Relaxed structures from a DFT study of interstitial F in amorphous InGaZnO4 of low density (5.53 g/cm³)

They can include metastable forms and reference structures, such as a clean host or a free molecule. Learned potentials proposed many of the starting structures, and made any amorphous part.

A periodic cell (1 F, 24 Ga, 24 In, 96 O and 24 Zn atoms, charge -1), relaxed in r2SCAN:
169
Lattice="13.1285 0 0 0 13.1285 0 0 0 13.1285" pbc="T T T"
O 1.712 11.855 0.013
O 2.929 2.322 0.121
Zn 6.172 3.554 0.109
O 7.753 0.086 0.275
Zn 1.565 0.78 0.313
O 1.194 7.612 0.297
Zn 0.031 10.794 0.428
O 11.389 11.714 0.428
In 10.173 6.363 0.629
O 11.145 8.293 0.56
In 5.556 9.919 0.601
O 0.482 3.977 0.748
O 5.994 7.948 0.738
Ga 6.024 0.382 0.756
O 2.842 5.412 0.838
Zn 9.341 9.118 0.943
O 3.45 9.604 1.01
O 5.101 11.935 0.985
O 12.979 1.085 1.072
O 5.823 5.207 1.076
O 7.669 10.33 1.207
Zn 9.341 2.827 1.296
Zn 0.427 5.954 1.304
O 10.588 4.423 1.365
Ga 1.996 8.616 1.648
In 3.149 11.606 1.594
Zn 3.93 1.941 1.908
O 2.634 0.46 2.079
Zn 0.017 2.576 2.118
Ga 4.227 5.224 2.071
O 8.955 7.31 2.062
O 0.534 9.817 2.085
Zn 11.915 8.657 2.31
O 5.749 1.217 2.372
In 6.758 6.967 2.4
F 10.022 10.091 2.511
O 12.714 6.816 2.748
O 3.908 3.597 2.877
O 9.736 2.54 3.115
O 2.299 7.733 3.19
O 4.806 6.487 3.305
In 7.93 10.636 3.257
Zn 10.896 4.131 3.423
O 12.778 3.654 3.53
O 7.179 8.697 3.624
O 2.992 11.063 3.616
Zn 1.839 0.209 3.814
O 7.656 5.726 3.845
O 5.963 11.513 3.802
Ga 6.049 0.263 3.918
Zn 1.139 10.365 4.009
In 9.401 6.942 4.16
O 11.132 8.221 4.209
Ga 3.673 7.559 4.328
O 7.825 0.304 4.386
O 1.852 1.992 4.448
Ga 8.914 1.795 4.526
Ga 12.847 7.359 4.482
Ga 4.459 10.787 4.669
O 0.776 12.137 4.773
O 4.683 1.009 4.918
In 3.723 3.029 4.88
O 10.473 5.293 4.884
O 9.072 10.835 4.938
Ga 0.646 3.258 5.006
O 4.665 8.981 5.04
O 0.607 8.861 5.054
Ga 7.084 4.673 5.154
Zn 10.299 9.479 5.423
O 7.922 3.02 5.479
O 5.332 4.329 5.599
In 6.736 8.732 5.628
O 2.076 4.237 5.677
O 10.01 0.976 5.782
Zn 9.006 12.464 5.841
O 13.118 6.21 5.922
O 8.764 8.017 5.913
O 3.173 6.866 6.029
O 12.506 3.219 6.326
O 4.423 11.619 6.312
Ga 1.712 5.818 6.488
Ga 4.244 0.414 6.632
Ga 1.116 12.348 6.582
In 11.429 5.053 6.76
O 7.75 5.191 6.841
Zn 0.282 9.422 6.814
O 6.981 10.489 6.784
O 11.426 9.885 6.926
O 2.431 0.417 7.067
In 11.503 1.574 7.054
O 4.031 2.482 7.056
Ga 8.283 3.458 7.3
O 1.575 10.736 7.29
O 12.619 12.917 7.256
Ga 5.274 3.832 7.387
O 6.304 7.678 7.388
O 10.053 3.415 7.661
In 8.354 6.954 7.749
In 4.383 7.12 7.761
Ga 5.665 11.415 7.758
O 9.335 11.964 7.843
Zn 2.381 2.182 7.888
O 10.591 6.728 7.867
Zn 11.346 11.659 7.907
O 5.507 0.144 7.991
Ga 8.312 10.39 8.063
O 6.722 2.991 8.157
O 1.613 5.77 8.356
O 4.601 5.157 8.466
In 11.153 8.666 8.643
Zn 2.886 10.271 8.598
O 0.175 8.611 8.663
O 3.03 8.26 8.811
O 8.981 8.855 8.797
O 0.984 2.593 8.93
O 11.958 4.819 8.972
O 11.375 1.269 9.108
O 4.713 10.595 9.125
Ga 1.455 7.414 9.233
Zn 5.967 1.615 9.302
O 7.189 11.107 9.344
Zn 8.48 12.682 9.514
O 11.528 10.616 9.567
O 8.759 6.064 9.669
In 10.723 3.093 9.754
Ga 10.693 5.981 9.752
In 0.71 4.454 9.871
Zn 5.973 9.517 10.134
Zn 0.266 10.116 10.077
In 0.08 1.19 10.225
O 4.384 2.516 10.193
O 1.907 10.996 10.16
O 8.746 2.713 10.297
O 7.025 0.494 10.465
In 4.301 4.627 10.472
O 11.009 7.623 10.608
Zn 5.677 12.148 10.611
O 6.714 7.928 10.725
O 0.824 6.883 10.878
In 8.781 7.978 10.948
O 12.614 3.063 11.086
O 10.428 4.694 11.213
O 1.877 0.867 11.339
O 2.284 4.419 11.281
In 8.293 4.575 11.264
O 9.386 12.481 11.25
O 4.109 6.542 11.359
Ga 2.377 12.174 11.402
O 4.114 12.828 11.45
O 6.196 4.669 11.465
In 11.037 11.085 11.54
O 12.367 12.914 11.476
Ga 3.85 1.554 11.682
O 6.173 10.628 11.829
In 8.534 1.361 11.888
O 12.775 9.636 11.905
O 9.324 9.722 12.055
Zn 2.425 6.729 12.184
Ga 12.569 7.763 12.183
In 6.003 6.65 12.284
O 8.466 6.44 12.453
In 8.042 11.352 12.482
O 5.401 1.797 12.846
In 11.743 3.888 12.757
O 12.147 6.043 12.874
O 10.49 1.818 12.968
O 8.072 3.17 13.037
Ga 11.661 0.373 13.116
Ga 2.141 3.959 13.07

A periodic cell (1 F, 24 Ga, 24 In, 96 O and 24 Zn atoms, charge -1), relaxed in HSE06:
169
Lattice="13.1285 0 0 0 13.1285 0 0 0 13.1285" pbc="T T T"
O 1.727 11.852 0.017
O 2.888 2.327 0.101
Zn 6.192 3.559 0.107
O 7.746 0.088 0.252
Zn 1.563 0.764 0.319
O 1.211 7.613 0.302
Zn 0.033 10.798 0.427
O 11.391 11.714 0.413
In 10.169 6.375 0.643
O 11.132 8.29 0.584
In 5.564 9.913 0.589
O 0.47 3.995 0.726
O 6.009 7.948 0.743
Ga 6.033 0.372 0.773
O 2.845 5.394 0.842
Zn 9.348 9.128 0.957
O 3.464 9.614 0.984
O 5.113 11.924 0.984
O 12.973 1.079 1.067
O 5.825 5.209 1.082
O 7.662 10.335 1.213
Zn 9.363 2.822 1.279
O 10.597 4.43 1.339
Zn 0.434 5.97 1.303
Ga 2.017 8.63 1.636
In 3.169 11.607 1.587
Zn 3.955 1.94 1.875
O 2.653 0.454 2.073
Zn 0.005 2.595 2.08
Ga 4.232 5.208 2.069
O 8.946 7.294 2.08
O 0.546 9.815 2.073
Zn 11.946 8.636 2.308
O 5.767 1.196 2.389
In 6.749 6.97 2.413
F 9.993 10.125 2.519
O 12.74 6.814 2.767
O 3.92 3.581 2.878
O 9.711 2.557 3.115
O 2.325 7.787 3.191
O 4.797 6.479 3.299
In 7.915 10.615 3.265
Zn 10.892 4.121 3.428
O 12.765 3.619 3.531
O 7.159 8.695 3.637
O 3.018 11.045 3.595
Zn 1.853 0.218 3.811
O 5.978 11.517 3.814
Ga 6.054 0.264 3.938
O 7.637 5.742 3.867
Zn 1.161 10.347 3.998
In 9.391 6.933 4.17
O 11.118 8.21 4.202
Ga 3.682 7.559 4.328
O 7.817 0.331 4.425
Ga 8.914 1.81 4.534
O 1.857 1.988 4.478
Ga 12.826 7.36 4.499
Ga 4.472 10.779 4.663
O 0.811 12.124 4.765
O 4.687 1.012 4.93
In 3.72 3.024 4.879
O 10.479 5.3 4.883
O 9.055 10.838 4.936
Ga 0.644 3.256 5
O 4.673 8.976 5.042
O 0.584 8.863 5.056
Ga 7.073 4.679 5.166
Zn 10.293 9.484 5.409
O 7.932 3.042 5.486
O 2.07 4.249 5.65
O 5.328 4.316 5.605
In 6.733 8.721 5.639
O 10.023 0.988 5.774
Zn 9.006 12.475 5.833
O 13.11 6.207 5.928
O 8.751 8.006 5.911
O 3.171 6.859 6.027
O 12.509 3.218 6.327
O 4.432 11.616 6.301
Ga 1.706 5.816 6.479
Ga 4.242 0.403 6.63
Ga 1.109 12.336 6.575
In 11.425 5.051 6.759
O 7.739 5.2 6.849
Zn 0.272 9.429 6.817
O 6.968 10.467 6.797
O 11.41 9.873 6.93
In 11.514 1.57 7.038
O 2.432 0.394 7.062
O 4.019 2.483 7.056
O 12.599 12.905 7.218
Ga 8.277 3.474 7.303
O 1.559 10.739 7.313
Ga 5.26 3.826 7.39
O 6.292 7.659 7.383
O 10.044 3.433 7.661
In 8.352 6.956 7.751
In 4.378 7.105 7.751
Ga 5.654 11.405 7.758
O 9.325 11.96 7.84
Zn 2.369 2.143 7.879
O 10.586 6.724 7.863
Zn 11.338 11.648 7.904
O 5.49 0.133 7.998
O 6.715 2.993 8.148
Ga 8.307 10.39 8.06
O 1.594 5.768 8.348
O 4.592 5.152 8.473
In 11.143 8.665 8.64
Zn 2.88 10.252 8.618
O 0.162 8.604 8.661
O 3.026 8.233 8.795
O 8.976 8.855 8.789
O 1.004 2.579 8.951
O 11.963 4.825 8.968
O 11.407 1.304 9.086
O 4.716 10.58 9.121
Ga 1.443 7.41 9.22
Zn 5.963 1.617 9.298
O 7.185 11.108 9.338
Zn 8.468 12.671 9.521
O 11.523 10.612 9.573
In 10.725 3.104 9.733
Ga 10.688 5.987 9.737
O 8.756 6.07 9.667
In 0.716 4.434 9.843
Zn 5.991 9.528 10.147
Zn 0.259 10.104 10.083
In 0.072 1.208 10.249
O 4.402 2.534 10.236
O 1.912 10.963 10.191
O 8.768 2.717 10.306
O 7.024 0.506 10.466
In 4.316 4.637 10.482
O 10.999 7.625 10.589
Zn 5.679 12.156 10.619
O 6.735 7.943 10.759
O 0.835 6.931 10.883
In 8.794 7.974 10.954
O 12.613 3.082 11.083
O 10.432 4.697 11.188
O 1.867 0.847 11.328
O 2.276 4.452 11.266
In 8.306 4.576 11.264
O 9.377 12.471 11.254
O 4.132 6.533 11.378
Ga 2.38 12.168 11.402
O 4.109 12.838 11.448
O 6.215 4.685 11.469
In 11.03 11.085 11.538
O 12.344 12.926 11.466
Ga 3.841 1.556 11.698
O 6.186 10.643 11.836
In 8.548 1.358 11.881
O 12.758 9.633 11.911
O 9.324 9.725 12.057
Zn 2.432 6.735 12.169
Ga 12.589 7.766 12.174
In 6.018 6.654 12.292
O 8.496 6.436 12.448
In 8.049 11.349 12.496
In 11.744 3.934 12.731
O 5.351 1.804 12.922
O 12.14 6.069 12.872
O 10.482 1.805 12.967
O 8.078 3.161 13.021
Ga 11.656 0.372 13.113
Ga 2.129 3.97 13.05

A periodic cell (24 Ga, 24 In, 96 O and 24 Zn atoms), relaxed in r2SCAN:
168
Lattice="13.1285 0 0 0 13.1285 0 0 0 13.1285" pbc="T T T"
O 1.717 11.837 0.012
O 2.896 2.323 0.109
Zn 6.172 3.579 0.1
O 7.761 0.117 0.259
Zn 1.554 0.761 0.306
O 1.24 7.622 0.258
Zn 0.024 10.785 0.398
O 11.36 11.69 0.436
In 5.571 9.935 0.551
O 0.451 4.008 0.708
In 10.152 6.436 0.67
O 6.109 8.008 0.707
O 10.963 8.437 0.742
Ga 6.037 0.412 0.758
O 2.804 5.404 0.839
Zn 9.224 9.122 1.001
O 3.49 9.621 0.963
O 5.171 11.927 1.025
O 12.971 1.064 1.072
O 5.798 5.247 1.061
Zn 9.339 2.835 1.271
O 10.564 4.467 1.338
Zn 0.498 5.979 1.286
O 7.835 10.418 1.285
Ga 2.045 8.633 1.599
In 3.184 11.615 1.585
Zn 3.915 1.964 1.884
O 0.558 9.806 2.043
O 2.649 0.454 2.063
Zn 13.121 2.586 2.075
Ga 4.204 5.23 2.061
O 8.873 7.329 2.112
Zn 12.08 8.569 2.256
O 5.739 1.253 2.369
In 6.709 6.994 2.421
O 12.742 6.76 2.755
O 3.902 3.608 2.872
O 9.696 2.558 3.098
O 2.293 7.762 3.154
O 4.769 6.51 3.288
In 7.686 10.776 3.342
Zn 10.881 4.128 3.398
O 12.757 3.652 3.496
O 7.038 8.797 3.603
O 2.957 11.028 3.589
Zn 1.8 0.213 3.778
O 5.821 11.591 3.833
Ga 6.002 0.335 3.934
O 7.595 5.786 3.902
Zn 1.113 10.352 3.981
O 11.107 8.245 4.121
In 9.39 6.926 4.169
O 7.801 0.264 4.338
Ga 3.634 7.57 4.324
O 1.832 1.993 4.407
Ga 8.889 1.777 4.501
Ga 12.804 7.346 4.485
O 9.266 10.898 4.621
Ga 4.365 10.788 4.717
O 0.76 12.129 4.744
O 4.653 1.046 4.943
In 3.693 3.041 4.876
O 10.477 5.297 4.863
Ga 0.615 3.24 4.972
O 0.576 8.85 5.029
O 4.598 8.986 5.088
Ga 7.058 4.661 5.162
Zn 10.287 9.476 5.388
O 7.892 2.999 5.466
O 5.306 4.332 5.607
In 6.678 8.703 5.62
O 10 0.962 5.741
O 2.038 4.219 5.667
Zn 9.079 12.405 5.757
O 13.088 6.21 5.924
O 8.745 8.067 5.878
O 3.148 6.846 6.01
O 12.484 3.2 6.3
O 4.397 11.626 6.348
Ga 1.686 5.804 6.467
Ga 1.097 12.349 6.552
Ga 4.221 0.43 6.655
In 11.415 5.029 6.745
O 7.021 10.523 6.683
O 7.769 5.186 6.828
Zn 0.282 9.428 6.789
O 11.409 9.88 6.888
O 2.401 0.424 7.042
In 11.475 1.564 7.042
O 3.995 2.488 7.067
O 12.599 12.914 7.223
Ga 8.271 3.444 7.29
O 1.565 10.742 7.275
Ga 5.248 3.822 7.391
O 6.298 7.683 7.39
O 10.044 3.394 7.641
In 8.351 6.957 7.728
In 4.37 7.106 7.736
Ga 5.703 11.433 7.743
O 10.577 6.725 7.831
O 9.343 11.946 7.768
Zn 2.325 2.188 7.852
Zn 11.348 11.653 7.887
O 5.509 0.159 7.985
Ga 8.323 10.376 8.003
O 6.709 2.996 8.149
O 1.61 5.765 8.334
O 4.596 5.16 8.466
O 0.174 8.616 8.639
In 11.153 8.664 8.604
Zn 2.9 10.293 8.574
O 3.038 8.273 8.779
O 8.982 8.853 8.765
O 0.948 2.579 8.922
O 11.954 4.817 8.946
O 11.364 1.258 9.104
O 4.725 10.623 9.116
Ga 1.465 7.421 9.177
Zn 5.971 1.622 9.303
O 7.187 11.112 9.26
O 11.527 10.612 9.546
Zn 8.486 12.668 9.478
In 10.727 3.094 9.74
Ga 10.688 5.985 9.715
O 8.76 6.09 9.662
In 0.713 4.442 9.842
Zn 0.262 10.139 10.046
Zn 5.978 9.53 10.108
In 0.059 1.185 10.24
O 4.395 2.518 10.208
O 1.919 10.975 10.16
O 8.748 2.739 10.279
O 7.034 0.484 10.446
In 4.317 4.628 10.472
O 11.05 7.622 10.567
Zn 5.664 12.164 10.594
O 6.712 7.947 10.708
O 0.85 6.868 10.828
In 8.78 7.992 10.925
O 12.607 3.079 11.086
O 10.439 4.719 11.188
O 9.399 12.493 11.212
O 1.871 0.852 11.325
O 2.285 4.44 11.261
In 8.306 4.595 11.263
O 4.136 6.548 11.355
Ga 2.377 12.163 11.399
O 6.212 4.687 11.461
In 11.024 11.063 11.528
O 4.116 12.82 11.488
O 12.366 12.887 11.49
Ga 3.84 1.553 11.684
O 6.221 10.657 11.813
In 8.543 1.377 11.859
O 12.752 9.593 11.886
Ga 12.65 7.714 11.984
O 9.3 9.733 12.015
Zn 2.467 6.726 12.177
In 6.027 6.668 12.277
O 8.482 6.471 12.448
In 8.076 11.391 12.478
In 11.725 3.957 12.737
O 5.379 1.818 12.864
O 12.111 6.173 12.897
O 10.483 1.815 12.961
O 8.067 3.185 13.017
Ga 2.116 3.956 13.039
Ga 11.642 0.361 13.12
